Relaxed surfaces of LiSnCu2 (P63/mmc)

Miller indices refer to the conventional cell with roughly a = 4.3 Å, c = 7.6 Å. A slab's termination, or an adsorbate's site, needn't be the most stable one. Unless it was free, the lattice is the bulk crystal's, which may come from another functional.

A (10-10) slab (12 Cu, 6 Li and 6 Sn atoms), relaxed in r2SCAN:
24
Lattice="4.2769 0 0 0 7.5667 0 0 0 25.3918" pbc="T T F"
Li 0 3.581 7.184
Sn 2.138 1.917 8.333
Cu 2.138 4.429 8.642
Cu 2.138 6.917 8.572
Cu 0 0.682 9.433
Sn 0 5.677 9.518
Cu 0 3.09 9.705
Li 2.138 0.325 10.85
Li 2.138 3.574 10.966
Cu 0 4.493 12.025
Cu 0 6.911 11.952
Sn 0 1.912 12.172
Sn 2.138 5.695 13.22
Cu 2.138 0.709 13.367
Cu 2.138 3.128 13.439
Li 0 7.357 14.426
Li 0 4.109 14.541
Cu 2.138 6.874 15.687
Sn 2.138 1.893 15.874
Cu 2.138 4.465 15.959
Cu 0 0.646 16.75
Cu 0 3.133 16.82
Sn 0 5.7 17.059
Li 2.138 7.364 18.208

A (10-10) slab (12 Cu, 6 Li and 6 Sn atoms), relaxed in r2SCAN with the first 8 atoms held:
24
Lattice="4.2769 0 0 0 7.5667 0 0 0 24.1571" pbc="T T F"
Li 2.138 0 10.844
Li 2.138 3.783 10.844
Sn 0 1.892 12.079
Cu 0 4.461 12.079
Cu 0 6.889 12.079
Cu 2.138 0.678 13.313
Cu 2.138 3.105 13.313
Sn 2.138 5.675 13.313
Li 0 0.103 7.116
Li 0 3.681 7.116
Sn 2.138 1.892 8.244
Cu 2.138 4.449 8.483
Cu 2.138 6.901 8.483
Sn 0 5.675 9.506
Cu 0 0.693 9.615
Cu 0 3.091 9.615
Li 0 3.799 14.466
Li 0 7.551 14.466
Cu 2.138 4.449 15.833
Cu 2.138 6.901 15.833
Sn 2.138 1.892 15.855
Cu 0 0.654 16.775
Cu 0 3.129 16.775
Sn 0 5.675 16.867

A (11-20) slab (20 Cu, 10 Li and 10 Sn atoms), relaxed in r2SCAN:
40
Lattice="7.4079 0 0 0 7.5667 0 0 0 22.8339" pbc="T T F"
Li 0 0 6.919
Li 0 3.783 6.919
Sn 2.439 1.892 7.073
Sn 4.969 5.675 7.073
Cu 4.79 0.664 7.354
Cu 4.79 3.119 7.354
Cu 2.618 4.447 7.354
Cu 2.618 6.903 7.354
Cu 1.244 0.675 9.236
Sn 6.225 1.892 9.241
Cu 1.244 3.109 9.236
Cu 6.164 4.458 9.236
Sn 1.183 5.675 9.241
Cu 6.164 6.892 9.236
Li 3.704 0 9.424
Li 3.704 3.783 9.424
Li 0 0 11.417
Cu 4.993 0.697 11.417
Sn 2.451 1.892 11.417
Cu 4.993 3.086 11.417
Li 0 3.783 11.417
Cu 2.414 4.481 11.417
Sn 4.957 5.675 11.417
Cu 2.414 6.869 11.417
Li 3.704 0 13.41
Li 3.704 3.783 13.41
Cu 1.244 0.675 13.597
Sn 6.225 1.892 13.593
Cu 1.244 3.109 13.597
Cu 6.164 4.458 13.597
Sn 1.183 5.675 13.593
Cu 6.164 6.892 13.597
Cu 4.79 0.664 15.48
Cu 4.79 3.119 15.48
Cu 2.618 4.447 15.48
Cu 2.618 6.903 15.48
Sn 2.439 1.892 15.76
Sn 4.969 5.675 15.76
Li 0 0 15.915
Li 0 3.783 15.915

A (21-30) slab (32 Cu, 16 Li and 16 Sn atoms), relaxed in r2SCAN with the first 24 atoms held:
64
Lattice="7.5667 0 0 0 11.3157 0 0 0 25.4796" pbc="T T F"
Cu 0.678 3.233 10.873
Cu 3.105 3.233 10.873
Sn 5.675 3.233 10.873
Li 0 0.808 11.34
Li 3.783 0.808 11.34
Sn 1.892 9.699 11.807
Cu 4.461 9.699 11.807
Cu 6.889 9.699 11.807
Cu 0.678 7.274 12.273
Cu 3.105 7.274 12.273
Sn 5.675 7.274 12.273
Li 0 4.85 12.74
Li 3.783 4.85 12.74
Sn 1.892 2.425 13.206
Cu 4.461 2.425 13.206
Cu 6.889 2.425 13.206
Cu 0.678 0 13.673
Cu 3.105 0 13.673
Sn 5.675 0 13.673
Li 0 8.891 14.14
Li 3.783 8.891 14.14
Sn 1.892 6.466 14.606
Cu 4.461 6.466 14.606
Cu 6.889 6.466 14.606
Li 3.566 11.313 7.12
Sn 1.9 8.874 7.599
Cu 4.443 8.761 7.836
Cu 6.904 8.776 7.829
Sn 5.675 6.412 8.012
Cu 0.663 6.628 8.241
Li 0.002 4.017 8.334
Li 3.795 3.997 8.329
Cu 3.127 6.618 8.262
Sn 1.897 1.669 8.954
Cu 6.898 1.557 9.145
Cu 4.444 1.568 9.161
Cu 0.676 10.577 9.3
Sn 5.672 10.532 9.39
Cu 3.085 10.498 9.493
Li 0.072 8.148 10.044
Li 3.797 8.102 10.066
Sn 1.892 5.622 10.39
Cu 4.464 5.636 10.367
Cu 6.891 5.658 10.363
Cu 3.108 4.041 15.117
Cu 0.681 4.063 15.113
Sn 5.675 4.077 15.089
Li 0.014 1.597 15.413
Li 3.856 1.551 15.436
Cu 6.869 10.517 15.987
Sn 1.888 10.483 16.09
Cu 4.459 10.438 16.18
Cu 0.66 8.131 16.319
Cu 3.115 8.142 16.335
Sn 5.68 8.03 16.526
Li 3.786 5.682 17.145
Cu 4.446 3.071 17.239
Cu 6.91 3.081 17.217
Li 0.012 5.702 17.151
Sn 1.892 3.287 17.468
Cu 0.66 0.938 17.644
Cu 3.121 0.923 17.65
Sn 5.684 0.825 17.881
Li 7.349 9.702 18.359

A (10-11) slab (16 Cu, 8 Li and 8 Sn atoms), relaxed in r2SCAN with the first 12 atoms held:
32
Lattice="4.2769 0 0 2.1385 8.4246 0 0 0 27.0325" pbc="T T F"
Cu 4.277 4.016 11.534
Sn 2.138 2.383 12.109
Li 4.277 0.141 12.386
Sn 4.277 6.324 12.664
Cu 2.138 4.691 13.239
Cu 2.138 0.207 13.793
Li 4.277 3.539 14.05
Cu 2.138 6.871 14.306
Cu 2.138 2.387 14.861
Sn 4.277 0.755 15.436
Li 4.277 6.937 15.713
Sn 2.138 4.695 15.99
Li 4.277 8.404 7.214
Cu 2.137 3.126 7.393
Cu 4.276 1.719 7.746
Cu 2.137 5.542 8.371
Sn 4.276 4.05 8.704
Sn 2.138 8.025 9.201
Li 2.138 1.855 9.303
Cu 4.276 6.463 9.559
Cu 4.276 1.836 10.547
Li 2.138 5.391 10.807
Cu 2.138 0.027 10.976
Cu 4.275 3.072 16.541
Cu 2.139 6.95 17.218
Li 2.137 1.911 17.251
Cu 4.277 5.264 17.67
Cu 4.276 0.767 18.267
Sn 4.276 7.626 18.694
Sn 4.276 3.145 19.267
Li 2.138 5.142 19.328
Cu 2.138 1.67 19.578
